Monoclinic Li3Au3H4F2 from first principles

Li3Au3H4F2 was derived from LiAuH2 (R-3m; itself a constructed crystal) by replacing 33.3% of the H by F in an ordered pattern.

How was it computed?
We optimised the atoms and lattice with plane-wave HSE06 in our DFT code, keeping the symmetry. We then ran PBEsol+D3(BJ)+SOC (GPAW) on the result. For comparison we relaxed it with r2SCAN (our DFT code).

Computing times, on virtual CPUs of a shared AMD EPYC server
Method | k-points | One run
HSE06 (our DFT code) | 5×5×5 | 83 s on 2 CPUs
r2SCAN (our DFT code) | 5×5×5 | 46 s on 1 CPU
PBEsol+D3(BJ)+SOC (GPAW) | 5×5×5 | not given
r2SCAN+D3(BJ) (GPAW) | 5×5×5 | not given
TASK (VASP) | 5×5×5 | not given
r2SCAN50 (our DFT code) | 3×3×3 | 1.7 min on 1 CPU
RPA@r2SCAN (VASP) | n/a | not given
One run is the wall time to compute the 12-atom cell from scratch, at fixed geometry with those k-points, plus any analysis of its bands, orbitals and charges, which differs between methods. Semilocal runs correct the energies, forces and stresses of r2SCAN50 (our DFT code) for a coarse k-mesh, and a single run's time leaves them out. The RPA's time for a cell covers about twenty starts of its program, on the primitive cell and several k-meshes, which count as one run.

Where are the atoms?
The crystal is monoclinic (Cm). Its primitive cell in extended XYZ format, in Å:
12
Lattice="1.5805 -0.9125 5.2896 -4.8497 2.8 0.0508 -4.8085 -2.7286 0.0254" pbc="T T T"
F -3.253 -1.804 4.586
F -6.462 -1.761 4.612
H -4.82 0.948 4.411
H -1.61 0.769 0.871
H -4.967 1.033 1.109
H -3.06 -1.743 0.871
Li -7.938 -0.795 5.338
Li -3.487 0.178 0.133
Li -4.828 -1.009 5.313
Au -3.18 -1.791 2.428
Au -1.628 0.897 2.428
Au -4.867 0.975 2.763

What is known of its stability?
At 0 K, HSE06 finds no imaginary vibration at the zone centre. The RPA's numerical error is about 5 meV per atom in a crystal with a clear gap and 15 in one without, or at times three times that, so it doesn't resolve smaller differences. In RPA@r2SCAN (VASP), at the HSE06 geometry, this crystal's formation energy from the elements is −0.824 eV/atom.

What does the calculation predict?
Property | HSE06 | r2SCAN | PBEsol+D3(BJ)+SOC
Band gap (eV) | 2.02 | 1.61 | 1.08
Formation energy (eV/atom) | −0.855 | −0.915 | n/a
Volume per atom (Å³) | 11.80 | 11.49 | n/a
Harmonic-mean electron mass (m_e) | n/a | 0.230 | n/a

r2SCAN50 typically makes a semiconductor's gap 2.2 eV too wide. The hybrid r2SCAN50 in our DFT code disagrees on the band gap, giving 4.36 eV.